Relaxed structures from a DFT study of these cases:
- the reaction O-H* + Hf(MeCp)2Me(OMe) → O-Hf(MeCp)2Me* + MeOH (Hf(MeCp)2Me(OMe) = methoxo(methyl)bis(methylcyclopentadienyl)hafnium) at a full inhibitor layer of (dimethylamino)trimethylsilane (bound by SiMe3(NMe2) + H* → SiC3H9* + C2H7N; 2.5 per nm²), less one molecule per cell, on amorphous HfO2 with 6.7 OH per nm²
- the reaction O-H* + Hf(MeCp)2Me(OMe) → O-Hf(MeCp)2(OMe)* + CH4 (Hf(MeCp)2Me(OMe) = methoxo(methyl)bis(methylcyclopentadienyl)hafnium) at a full inhibitor layer of (dimethylamino)trimethylsilane (bound by SiMe3(NMe2) + H* → SiC3H9* + C2H7N; 2.5 per nm²), less one molecule per cell, on amorphous HfO2 with 6.7 OH per nm²
- methoxo(methyl)bis(methylcyclopentadienyl)hafnium adsorbed on a full inhibitor layer of (dimethylamino)trimethylsilane (bound by SiMe3(NMe2) + H* → SiC3H9* + C2H7N; 2.5 per nm²), less one molecule per cell, on amorphous HfO2 with 6.7 OH per nm²
- the reaction O-[C3H9Si]* + Hf(MeCp)2Me(OMe) → O-Hf(MeCp)2(OMe)* + [C3H9Si]Me (Hf(MeCp)2Me(OMe) = methoxo(methyl)bis(methylcyclopentadienyl)hafnium) at a full inhibitor layer of (dimethylamino)trimethylsilane (bound by SiMe3(NMe2) + H* → SiC3H9* + C2H7N; 2.5 per nm²), less one molecule per cell, on amorphous HfO2 with 6.7 OH per nm²
- the reaction O-[C3H9Si]* + Hf(MeCp)2Me(OMe) → O-Hf(MeCp)2(OMe)* + [C3H9Si]Me (Hf(MeCp)2Me(OMe) = methoxo(methyl)bis(methylcyclopentadienyl)hafnium) at a full inhibitor layer of (dimethylamino)trimethylsilane (bound by SiMe3(NMe2) + H* → SiC3H9* + C2H7N; 2.5 per nm²) on amorphous HfO2 with 6.7 OH per nm²
- the reaction O-H* + Hf(MeCp)2Me(OMe) → O-Hf(MeCp)2Me* + MeOH (Hf(MeCp)2Me(OMe) = methoxo(methyl)bis(methylcyclopentadienyl)hafnium) at a full inhibitor layer of (dimethylamino)trimethylsilane (bound by SiMe3(NMe2) + H* → SiC3H9* + C2H7N; 2.5 per nm²) on amorphous HfO2 with 6.7 OH per nm²
- methoxo(methyl)bis(methylcyclopentadienyl)hafnium adsorbed on a full inhibitor layer of (dimethylamino)trimethylsilane (bound by SiMe3(NMe2) + H* → SiC3H9* + C2H7N; 2.5 per nm²) on amorphous HfO2 with 6.7 OH per nm²
- the reaction O-H* + Hf(MeCp)2Me(OMe) → O-Hf(MeCp)2(OMe)* + CH4 (Hf(MeCp)2Me(OMe) = methoxo(methyl)bis(methylcyclopentadienyl)hafnium) at a full inhibitor layer of (dimethylamino)trimethylsilane (bound by SiMe3(NMe2) + H* → SiC3H9* + C2H7N; 2.5 per nm²) on amorphous HfO2 with 6.7 OH per nm²

They can include metastable forms and reference structures, such as a clean host or a free molecule. Learned potentials proposed many of the starting structures, and made any amorphous part.

A slab (C20H50Hf29O64Si2), relaxed in r2SCAN+rVV10 with the first 49 atoms held:
165
Lattice="11.0452 0 0 -0.3012 10.8186 0 0 0 32.5" pbc="T T F"
H 3.936 6.808 6
O 4.147 7.473 6.655
H 0.503 1.544 7.021
H 2.618 3.776 7.005
O 1.034 0.885 7.479
O 1.971 3.436 7.627
H 6.892 8.544 7.691
O 1.544 9.102 7.869
O 9.528 8.735 8.066
Hf 3.057 7.979 8.209
H 4.377 10.627 8.22
O 2.018 6.307 8.3
O 4.565 9.685 8.312
O 6.901 8.257 8.61
Hf -0.088 9.996 8.559
O 10.165 4.413 8.75
Hf 2.333 1.742 8.914
O 4.261 1.958 8.916
Hf 1.026 4.792 8.981
H 6.879 6.044 8.958
O 9.872 0.572 9.287
O 6.962 5.309 9.578
O 7.571 2.533 9.751
Hf 8.725 8.243 9.782
O 1.72 0.124 9.932
Hf 5.617 9.168 10.042
O 1.548 3.061 10.13
Hf 8.717 4.309 10.109
O 3.958 7.954 10.117
Hf 5.618 2.347 10.356
O 9.403 6.454 10.389
O 10.53 9.066 10.431
O 5.564 0.263 10.567
Hf 8.797 1.012 10.78
O 7.66 9.826 10.836
O 0.983 5.385 10.872
O 5.046 4.194 10.951
O 6.887 7.56 10.973
O 9.74 2.813 11.216
Hf 6.206 5.764 11.69
O 1.466 8.172 11.661
Hf 0.733 10.249 11.7
Hf -0.152 6.857 11.828
Hf 0.517 3.438 11.92
O 7.726 4.499 11.956
O 4.279 2.079 12.061
O 6.846 1.814 12.203
Hf 3.387 7.977 12.179
O 5.192 9.052 12.168
O 9.955 0.165 12.259
O 0.969 1.481 12.336
O 4.172 6.111 12.331
O 2.79 10.157 12.533
O 10.308 5.026 12.596
Hf 5.186 0.303 12.663
Hf 4.004 4.019 12.712
O 9.392 8.086 12.775
Hf 7.381 8.74 12.754
O 2.1 3.79 13.215
O 6.736 6.871 13.444
O 6.698 10.471 13.535
Hf 7.407 3.078 13.661
O 5.681 4.189 13.678
O 0.44 9.889 13.72
O 0.352 6.871 13.917
Hf 10.794 1.068 13.992
O 8.858 1.741 14.24
O 2.987 8.073 14.229
O -0.076 3.161 14.299
O 4.385 0.132 14.517
Hf 10.176 5.147 14.574
Hf 10.13 8.572 14.74
Hf 2.233 10.062 14.735
O 8.217 4.703 14.758
O 7.965 8.755 14.844
O 1.599 1.247 15.062
O 6.501 1.834 15.126
H 5.762 4.746 15.109
O 3.152 5.141 15.072
Hf 7.971 0.168 15.244
Hf 1.841 3.358 15.248
Hf 7.329 6.661 15.311
Hf 1.889 6.801 15.375
O 9.678 10.509 15.369
O 9.372 6.815 15.625
O 3.915 2.849 15.825
O 0.706 5.089 15.804
O 0.947 8.567 15.875
O 5.875 5.21 16.006
Hf 4.907 1.154 16.201
O 6.002 7.823 16.351
H 9.427 2.818 16.452
H 6.014 9.357 16.493
H 5.134 7.464 16.568
O 6.169 10.365 16.575
O 3.067 10.472 16.663
Hf 4.08 4.661 16.91
H 7.779 3.227 16.954
O 3.148 6.613 17.119
O 8.342 1.238 17.216
C 8.661 2.632 17.208
H 0.082 1.662 17.416
O 2.224 3.754 17.395
H 8.035 8.614 17.508
H 2.566 10.39 17.479
H 10.294 4.97 17.992
H 3.052 7.007 17.992
O 5.396 1.341 18.124
H 10.453 10.001 18.146
H 9.042 2.937 18.18
C 0.481 1.844 18.416
C 7.805 8.996 18.491
Hf 7.056 0.48 18.649
H 1.289 1.122 18.563
Si 1.207 3.535 18.686
H 7.237 6.345 18.697
H 5.639 8.544 18.695
O 4.727 4.777 18.757
C -0.034 4.929 18.811
H 0.503 5.884 18.807
H 10.736 1.599 19.129
C 6.531 8.964 19.123
C 10.207 9.626 19.142
H 10.625 8.617 19.222
H 6.987 3.016 19.256
H 4.021 7.762 19.446
C 8.736 9.565 19.371
H 3.637 0.226 19.514
C 7.079 5.999 19.72
H 2.141 9.716 19.69
H 10.456 4.877 19.752
H 7.646 5.075 19.864
H 10.7 10.252 19.883
C 7.281 2.349 20.063
Si 5.286 5.613 20.066
H 3.081 2.904 20.184
C 2.713 10.483 20.212
C 2.164 3.49 20.28
C 4.12 7.079 20.292
H 7.495 6.753 20.391
C 6.678 9.548 20.399
H 9.417 2.9 20.48
H 3.122 6.7 20.537
C 8.029 9.96 20.529
H 2.442 4.489 20.616
H 2.327 0.344 20.712
H 5.255 1.649 20.712
C 8.484 2.476 20.829
C 6.308 1.751 20.934
H 3.35 10.001 20.951
H 1.547 3.04 21.064
H 4.439 7.691 21.138
H 5.904 9.69 21.136
H 8.449 10.473 21.378
C 5.231 4.758 21.719
H 6.002 3.995 21.82
H 4.27 4.302 21.958
C 8.264 1.971 22.108
C 6.924 1.52 22.164
H 5.425 5.527 22.475
H 6.459 1.058 23.027
H 10.17 2.44 22.968
C 9.281 1.849 23.196
H 9.607 0.814 23.348
H 8.885 2.197 24.152

A slab (C19H46Hf29O64Si2), relaxed in r2SCAN+rVV10 with the first 49 atoms held:
160
Lattice="11.0452 0 0 -0.3012 10.8186 0 0 0 32.5" pbc="T T F"
H 3.936 6.808 6
O 4.147 7.473 6.655
H 0.503 1.544 7.021
H 2.618 3.776 7.005
O 1.034 0.885 7.479
O 1.971 3.436 7.627
H 6.892 8.544 7.691
O 1.544 9.102 7.869
O 9.528 8.735 8.066
Hf 3.057 7.979 8.209
H 4.377 10.627 8.22
O 2.018 6.307 8.3
O 4.565 9.685 8.312
O 6.901 8.257 8.61
Hf -0.088 9.996 8.559
O 10.165 4.413 8.75
Hf 2.333 1.742 8.914
O 4.261 1.958 8.916
Hf 1.026 4.792 8.981
H 6.879 6.044 8.958
O 9.872 0.572 9.287
O 6.962 5.309 9.578
O 7.571 2.533 9.751
Hf 8.725 8.243 9.782
O 1.72 0.124 9.932
Hf 5.617 9.168 10.042
O 1.548 3.061 10.13
Hf 8.717 4.309 10.109
O 3.958 7.954 10.117
Hf 5.618 2.347 10.356
O 9.403 6.454 10.389
O 10.53 9.066 10.431
O 5.564 0.263 10.567
Hf 8.797 1.012 10.78
O 7.66 9.826 10.836
O 0.983 5.385 10.872
O 5.046 4.194 10.951
O 6.887 7.56 10.973
O 9.74 2.813 11.216
Hf 6.206 5.764 11.69
O 1.466 8.172 11.661
Hf 0.733 10.249 11.7
Hf -0.152 6.857 11.828
Hf 0.517 3.438 11.92
O 7.726 4.499 11.956
O 4.279 2.079 12.061
O 6.846 1.814 12.203
Hf 3.387 7.977 12.179
O 5.192 9.052 12.168
O 9.954 0.165 12.26
O 0.969 1.481 12.337
O 4.172 6.111 12.334
O 2.79 10.157 12.534
O 10.307 5.027 12.596
Hf 5.186 0.303 12.663
Hf 4.006 4.019 12.711
O 9.391 8.087 12.775
Hf 7.381 8.74 12.754
O 2.102 3.79 13.216
O 6.736 6.871 13.446
O 6.697 10.472 13.535
Hf 7.406 3.076 13.663
O 5.68 4.188 13.682
O 0.44 9.889 13.72
O 0.35 6.872 13.917
Hf 10.793 1.068 13.991
O 8.857 1.74 14.244
O 2.986 8.073 14.23
O -0.077 3.161 14.295
O 4.387 0.129 14.519
Hf 10.174 5.146 14.573
Hf 10.129 8.572 14.74
Hf 2.233 10.062 14.732
O 8.216 4.701 14.761
O 7.964 8.755 14.845
O 1.596 1.247 15.065
O 6.5 1.835 15.13
H 5.763 4.74 15.118
O 3.152 5.142 15.075
Hf 7.972 0.166 15.245
Hf 1.841 3.359 15.246
Hf 7.328 6.66 15.312
Hf 1.886 6.802 15.374
O 9.678 10.508 15.37
O 9.37 6.815 15.625
O 3.912 2.85 15.827
O 0.706 5.088 15.802
O 0.944 8.567 15.875
O 5.875 5.206 16.014
Hf 4.904 1.156 16.202
O 6.004 7.821 16.356
H 9.51 2.76 16.472
H 6.013 9.358 16.497
H 5.136 7.461 16.571
O 6.167 10.366 16.576
O 3.061 10.475 16.664
H 7.864 3.231 16.926
Hf 4.075 4.664 16.913
O 3.14 6.613 17.118
O 8.348 1.226 17.217
C 8.717 2.606 17.208
O 2.219 3.749 17.396
H 0.183 1.568 17.469
H 8.046 8.608 17.541
H 2.527 10.423 17.461
H 10.267 4.92 17.958
H 3.044 7.006 17.992
O 5.391 1.348 18.125
H 9.083 2.905 18.188
H 10.451 9.975 18.205
C 0.527 1.814 18.476
C 7.798 8.998 18.516
Hf 7.049 0.49 18.65
H 1.346 1.123 18.705
Si 1.207 3.535 18.691
H 7.224 6.348 18.727
H 5.632 8.553 18.68
O 4.702 4.805 18.765
C -0.066 4.905 18.782
H 0.454 5.869 18.763
C 6.515 8.972 19.125
H 10.757 1.588 19.165
H 7.015 3.026 19.24
C 10.19 9.62 19.205
H 10.599 8.61 19.309
H 3.994 7.81 19.423
C 8.715 9.573 19.41
H 10.419 4.859 19.72
C 7.043 6.024 19.753
H 7.596 5.095 19.923
H 10.678 10.257 19.941
C 7.295 2.363 20.055
Si 5.241 5.654 20.071
H 3.074 2.967 20.219
C 2.15 3.545 20.292
C 4.07 7.125 20.27
H 7.454 6.784 20.419
C 6.637 9.567 20.398
H 9.431 2.904 20.482
H 3.067 6.741 20.486
H 2.413 4.554 20.609
C 7.986 9.978 20.551
H 5.26 1.684 20.695
C 8.493 2.492 20.83
C 6.31 1.789 20.928
H 1.529 3.105 21.079
H 4.363 7.735 21.128
H 5.848 9.717 21.118
H 8.389 10.499 21.404
C 5.166 4.812 21.731
H 5.899 4.011 21.822
H 4.187 4.409 21.99
C 8.259 2.007 22.113
C 6.914 1.57 22.166
H 5.415 5.573 22.478
H 6.439 1.124 23.031
H 10.164 2.467 22.982
C 9.268 1.886 23.208
H 9.584 0.849 23.369
H 8.87 2.243 24.161

A slab (C6H30Hf28O63Si2), relaxed in r2SCAN+rVV10 with the first 49 atoms held:
129
Lattice="11.0452 0 0 -0.3012 10.8186 0 0 0 30" pbc="T T F"
H 3.936 6.808 6
O 4.147 7.473 6.655
H 0.503 1.544 7.021
H 2.618 3.776 7.005
O 1.034 0.885 7.479
O 1.971 3.436 7.627
H 6.892 8.544 7.691
O 1.544 9.102 7.87
O 9.528 8.735 8.066
Hf 3.057 7.979 8.209
H 4.377 10.627 8.22
O 2.018 6.307 8.3
O 4.565 9.685 8.312
O 6.901 8.257 8.61
Hf -0.088 9.996 8.559
O 10.165 4.413 8.75
Hf 2.333 1.742 8.914
O 4.261 1.958 8.916
Hf 1.026 4.792 8.981
H 6.879 6.044 8.958
O 9.872 0.572 9.287
O 6.962 5.309 9.578
O 7.571 2.533 9.751
Hf 8.725 8.243 9.782
O 1.72 0.124 9.932
Hf 5.617 9.168 10.042
O 1.548 3.061 10.13
Hf 8.717 4.309 10.109
O 3.958 7.954 10.117
Hf 5.618 2.347 10.356
O 9.403 6.454 10.389
O 10.53 9.066 10.431
O 5.564 0.263 10.567
Hf 8.797 1.012 10.78
O 7.66 9.826 10.836
O 0.983 5.385 10.872
O 5.046 4.194 10.951
O 6.887 7.56 10.973
O 9.74 2.813 11.216
Hf 6.206 5.764 11.69
O 1.466 8.172 11.661
Hf 0.733 10.249 11.7
Hf -0.152 6.857 11.828
Hf 0.517 3.438 11.92
O 7.726 4.499 11.956
O 4.279 2.079 12.061
O 6.846 1.814 12.203
Hf 3.387 7.977 12.179
O 5.192 9.052 12.168
O 9.964 0.175 12.263
O 0.995 1.49 12.348
O 4.181 6.121 12.348
O 2.787 10.185 12.549
Hf 5.163 0.299 12.628
O 10.291 5.044 12.6
Hf 7.387 8.704 12.741
Hf 4.043 3.96 12.818
O 9.409 8.103 12.789
O 2.077 3.978 13.154
O 6.753 6.895 13.472
O 6.703 10.47 13.48
Hf 7.493 3.149 13.592
O 5.81 4.306 13.605
O 0.446 9.913 13.731
O 0.38 6.886 13.925
Hf 10.788 1.072 13.993
O -0.06 3.164 14.214
O 2.999 8.111 14.242
O 8.862 1.743 14.272
O 4.465 0.069 14.526
Hf 10.229 5.163 14.585
Hf 10.147 8.612 14.75
O 8.289 4.706 14.821
O 7.948 8.78 14.833
Hf 2.25 10.081 14.753
O 3.887 2.815 14.923
H 5.794 4.888 14.934
O 6.548 1.899 15.048
Hf 7.903 0.151 15.141
O 1.563 1.238 15.075
Hf 1.871 3.341 15.119
O 3.217 5.233 15.105
Hf 7.424 6.714 15.375
Hf 1.906 6.821 15.381
O 9.623 10.535 15.399
O 9.462 6.853 15.629
O 0.759 5.051 15.815
O 5.878 5.334 15.86
O 0.988 8.638 15.871
Hf 4.868 1.411 15.967
O 3.094 10.755 16.688
O 6.209 10.802 16.692
Hf 4.191 4.817 16.868
O 6.611 7.721 16.913
H 6.078 9.886 16.995
H 10.381 3.043 17.248
O 2.51 3.483 17.185
O 2.954 6.568 17.198
H 0.144 1.464 17.333
H 2.769 0.034 17.41
O 5.099 2.911 17.478
H 5.995 7.247 17.486
H 7.691 4.221 17.822
C -0.062 2.386 17.885
H 5.966 3 17.886
H 3.048 7.071 18.009
H 8.296 5.82 18.231
Si 1.503 3.216 18.485
O 5.015 5.59 18.528
H 0.634 5.523 18.624
H 10.36 2.12 18.745
C 7.836 4.92 18.652
H 2.553 1.09 19.283
H 8.571 4.476 19.329
C 1.108 4.831 19.324
Si 6.257 5.369 19.575
C 2.392 2.095 19.684
H 2.012 5.305 19.717
H 6.783 7.769 19.834
H 3.371 2.504 19.941
H 0.426 4.672 20.165
H 5.749 3.02 20.273
C 6.563 6.947 20.52
H 1.819 1.987 20.609
C 5.826 3.992 20.768
H 5.694 7.227 21.119
H 7.416 6.842 21.196
H 4.865 4.188 21.251
H 6.578 3.9 21.555

A slab (C20H50Hf29O64Si2), relaxed in r2SCAN+rVV10 with the first 49 atoms held:
165
Lattice="11.0452 0 0 -0.3012 10.8186 0 0 0 32.5" pbc="T T F"
H 3.936 6.808 6
O 4.147 7.473 6.655
H 0.503 1.544 7.021
H 2.618 3.776 7.005
O 1.034 0.885 7.479
O 1.971 3.436 7.627
H 6.892 8.544 7.691
O 1.544 9.102 7.869
O 9.528 8.735 8.066
Hf 3.057 7.979 8.209
H 4.377 10.627 8.22
O 2.018 6.307 8.3
O 4.565 9.685 8.312
O 6.901 8.257 8.61
Hf -0.088 9.996 8.559
O 10.165 4.413 8.75
Hf 2.333 1.742 8.914
O 4.261 1.958 8.916
Hf 1.026 4.792 8.981
H 6.879 6.044 8.958
O 9.872 0.572 9.287
O 6.962 5.309 9.578
O 7.571 2.533 9.751
Hf 8.725 8.243 9.782
O 1.72 0.124 9.932
Hf 5.617 9.168 10.042
O 1.548 3.061 10.13
Hf 8.717 4.309 10.109
O 3.958 7.954 10.117
Hf 5.618 2.347 10.356
O 9.403 6.454 10.389
O 10.53 9.066 10.431
O 5.564 0.263 10.567
Hf 8.797 1.012 10.78
O 7.66 9.826 10.836
O 0.983 5.385 10.872
O 5.046 4.194 10.951
O 6.887 7.56 10.973
O 9.74 2.813 11.216
Hf 6.206 5.764 11.69
O 1.466 8.172 11.661
Hf 0.733 10.249 11.7
Hf -0.152 6.857 11.828
Hf 0.517 3.438 11.92
O 7.726 4.499 11.956
O 4.279 2.079 12.061
O 6.846 1.814 12.203
Hf 3.387 7.977 12.179
O 5.192 9.052 12.168
O 9.96 0.168 12.264
O 0.987 1.483 12.341
O 4.178 6.116 12.343
O 2.791 10.182 12.547
Hf 5.155 0.298 12.633
O 10.292 5.043 12.594
Hf 7.388 8.708 12.738
Hf 4.043 3.978 12.805
O 9.404 8.096 12.791
O 2.086 3.934 13.146
O 6.74 6.896 13.463
O 6.7 10.469 13.482
Hf 7.492 3.136 13.6
O 5.806 4.289 13.605
O 0.449 9.905 13.732
O 0.378 6.886 13.922
Hf 10.794 1.067 13.992
O -0.061 3.163 14.211
O 3.005 8.108 14.239
O 8.87 1.738 14.267
O 4.453 0.088 14.531
Hf 10.224 5.167 14.577
O 8.281 4.709 14.811
Hf 10.154 8.599 14.753
O 7.942 8.773 14.834
Hf 2.252 10.079 14.757
H 5.794 4.872 14.932
Hf 7.911 0.145 15.139
O 1.578 1.231 15.062
O 6.568 1.889 15.075
O 3.915 2.843 15.075
Hf 1.871 3.341 15.129
O 3.21 5.203 15.063
Hf 7.406 6.708 15.354
Hf 1.932 6.798 15.379
O 9.629 10.525 15.399
O 9.445 6.848 15.636
O 0.752 5.062 15.796
O 5.879 5.307 15.861
O 0.989 8.618 15.878
Hf 4.904 1.371 16.025
O 3.095 10.721 16.7
O 6.23 10.736 16.695
Hf 4.199 4.696 16.85
O 6.538 7.704 16.883
H 6.099 9.801 16.946
H 10.305 2.846 16.981
O 2.388 3.537 17.2
O 3.015 6.512 17.167
H 0.163 1.359 17.324
H 5.941 7.186 17.439
H 2.467 10.814 17.421
H 7.761 5.031 17.498
O 4.969 2.77 17.563
C 10.886 2.317 17.744
H 3.07 7.024 17.977
H 0.154 5.512 18.298
Si 1.274 3.32 18.407
H 5.09 2.78 18.54
C 7.989 4.841 18.535
O 5.029 5.369 18.544
H 10.197 2.107 18.566
H 7.656 2.654 18.609
H 7.93 7.718 18.646
H 1.434 8.469 18.634
H 9.632 7.356 18.893
C 7.934 3.564 19.121
C 0.679 4.95 19.074
H 2.728 9.509 19.242
C 8.634 7.243 19.331
H 2.384 1.349 19.439
H 1.509 5.565 19.429
C 8.335 5.793 19.534
C 2.029 8.714 19.519
H 10.002 9.75 19.602
C 2.115 2.358 19.766
H 2.628 7.841 19.794
H -0.01 4.789 19.908
H 0.175 0.379 19.997
H 3.04 2.857 20.067
Hf 6.039 4.885 20.137
H 6.499 1.338 20.185
O 5.296 3.025 20.234
H 8.635 7.782 20.28
H 4.819 7.752 20.426
C 10.565 10.246 20.396
C 8.254 3.7 20.495
H 4.784 1.066 20.554
H 1.471 2.262 20.645
C 5.627 1.75 20.711
C 8.512 5.064 20.739
H 3.09 5.748 20.956
Si 0.951 9.188 20.983
C 4.974 6.94 21.121
H -0.16 6.959 21.075
H 8.279 2.905 21.227
H 9.872 10.467 21.213
C 4.066 5.886 21.399
H 8.791 5.498 21.689
H 2.667 0.247 21.807
H 5.85 1.766 21.783
C 0.317 7.624 21.797
C 6.144 6.711 21.872
H 7.022 7.337 21.88
H 3.53 3.193 22.223
C 1.986 10.132 22.228
C 4.663 5.015 22.34
H 1.142 7.073 22.259
H 2.844 9.533 22.548
C 5.958 5.514 22.612
H 10.635 7.851 22.582
C 4.03 3.818 22.964
H 1.406 10.381 23.12
H 6.671 5.064 23.288
H 4.768 3.206 23.484
H 3.281 4.126 23.699

A slab (C16H38Hf29O64Si), relaxed in r2SCAN+rVV10 with the first 49 atoms held:
148
Lattice="11.0452 0 0 -0.3012 10.8186 0 0 0 32.5" pbc="T T F"
H 3.936 6.808 6
O 4.147 7.473 6.655
H 0.503 1.544 7.021
H 2.618 3.776 7.005
O 1.034 0.885 7.479
O 1.971 3.436 7.627
H 6.892 8.544 7.691
O 1.544 9.102 7.869
O 9.528 8.735 8.066
Hf 3.057 7.979 8.209
H 4.377 10.627 8.22
O 2.018 6.307 8.3
O 4.565 9.685 8.312
O 6.901 8.257 8.61
Hf -0.088 9.996 8.559
O 10.165 4.413 8.75
Hf 2.333 1.742 8.914
O 4.261 1.958 8.916
Hf 1.026 4.792 8.981
H 6.879 6.044 8.958
O 9.872 0.572 9.287
O 6.962 5.309 9.578
O 7.571 2.533 9.751
Hf 8.725 8.243 9.782
O 1.72 0.124 9.932
Hf 5.617 9.168 10.042
O 1.548 3.061 10.13
Hf 8.717 4.309 10.109
O 3.958 7.954 10.117
Hf 5.618 2.347 10.356
O 9.403 6.454 10.389
O 10.53 9.066 10.431
O 5.564 0.263 10.567
Hf 8.797 1.012 10.78
O 7.66 9.826 10.836
O 0.983 5.385 10.872
O 5.046 4.194 10.951
O 6.887 7.56 10.973
O 9.74 2.813 11.216
Hf 6.206 5.764 11.69
O 1.466 8.172 11.661
Hf 0.733 10.249 11.7
Hf -0.152 6.857 11.828
Hf 0.517 3.438 11.92
O 7.726 4.499 11.956
O 4.279 2.079 12.061
O 6.846 1.814 12.203
Hf 3.387 7.977 12.179
O 5.192 9.052 12.168
O 9.961 0.168 12.263
O 0.987 1.482 12.34
O 4.176 6.116 12.341
O 2.793 10.181 12.548
Hf 5.154 0.298 12.633
O 10.293 5.042 12.595
Hf 7.387 8.708 12.739
Hf 4.04 3.98 12.799
O 9.404 8.096 12.791
O 2.086 3.924 13.149
O 6.738 6.896 13.462
O 6.697 10.469 13.484
Hf 7.492 3.136 13.6
O 5.803 4.285 13.597
O 0.45 9.906 13.731
O 0.38 6.886 13.923
Hf 10.795 1.067 13.99
O -0.061 3.162 14.215
O 3.006 8.108 14.241
O 8.869 1.736 14.261
O 4.45 0.108 14.532
Hf 10.225 5.166 14.579
O 8.282 4.708 14.811
Hf 10.154 8.601 14.753
O 7.94 8.773 14.836
Hf 2.254 10.082 14.757
H 5.792 4.877 14.911
Hf 7.911 0.146 15.139
O 1.582 1.231 15.061
O 6.571 1.891 15.084
O 3.922 2.856 15.103
Hf 1.868 3.342 15.135
O 3.202 5.206 15.059
Hf 7.409 6.706 15.355
Hf 1.924 6.805 15.385
O 9.629 10.526 15.396
O 9.448 6.848 15.631
O 0.75 5.063 15.802
O 5.875 5.311 15.84
O 0.989 8.623 15.874
Hf 4.908 1.371 16.038
O 3.108 10.706 16.701
O 6.232 10.733 16.697
Hf 4.2 4.689 16.828
O 6.571 7.68 16.911
H 10.265 2.917 17.021
H 6.103 9.8 16.955
H 0.099 1.391 17.248
O 2.387 3.523 17.206
O 2.997 6.496 17.178
H 2.493 10.783 17.436
H 7.831 5.086 17.51
H 5.989 7.142 17.468
O 4.975 2.773 17.583
C 10.858 2.33 17.729
H 3.143 7.002 17.978
Si 1.291 3.245 18.418
H 0.305 5.496 18.443
O 5.063 5.418 18.482
H 10.191 2.086 18.562
H 7.602 2.71 18.616
H 5.079 2.806 18.558
C 8.026 4.885 18.552
H 8.112 7.734 18.613
H 9.783 7.346 19.01
C 7.908 3.608 19.134
C 0.775 4.856 19.192
H 2.371 1.177 19.283
C 8.749 7.26 19.36
H 1.64 5.386 19.598
C 8.396 5.821 19.555
C 2.105 2.155 19.695
H 0.06 4.694 20.003
H 3.021 2.62 20.066
Hf 6.044 5.009 20.105
O 5.237 3.182 20.3
H 8.675 7.816 20.296
H 5.458 8.102 20.336
H 6.403 1.473 20.414
H 1.438 1.981 20.545
C 8.217 3.731 20.51
H 3.267 6.544 20.505
C 8.523 5.083 20.762
H 4.698 1.288 20.874
C 5.559 1.965 20.916
C 5.322 7.259 21
C 4.166 6.441 21.094
H 8.205 2.936 21.242
H 8.811 5.496 21.717
H 2.613 4.286 21.769
C 6.267 6.766 21.922
H 5.829 2.102 21.971
C 4.393 5.44 22.057
H 7.244 7.182 22.103
C 3.41 4.411 22.502
C 5.712 5.624 22.552
H 3.879 3.439 22.654
H 6.192 5.016 23.305
H 2.95 4.709 23.449
